Relaxed crystal structures

TiTa2Fe8Al (P3m1), relaxed in r2SCAN:
{"group": "P3m1", "cell": {"a": 4.82, "c": 7.826}, "sites": [["Ti", "1a", 0, 0, 0], ["Ta", "1a", 0, 0, 0.3818], ["Ta", "1b", "1/3", "2/3", 0.8737], ["Fe", "1c", "2/3", "1/3", 0.4403], ["Fe", "1c", "2/3", "1/3", 0.9417], ["Fe", "3d", 0.497, 0.503, 0.1899], ["Fe", "3d", 0.835, 0.165, 0.69], ["Al", "1b", "1/3", "2/3", 0.4998]]}
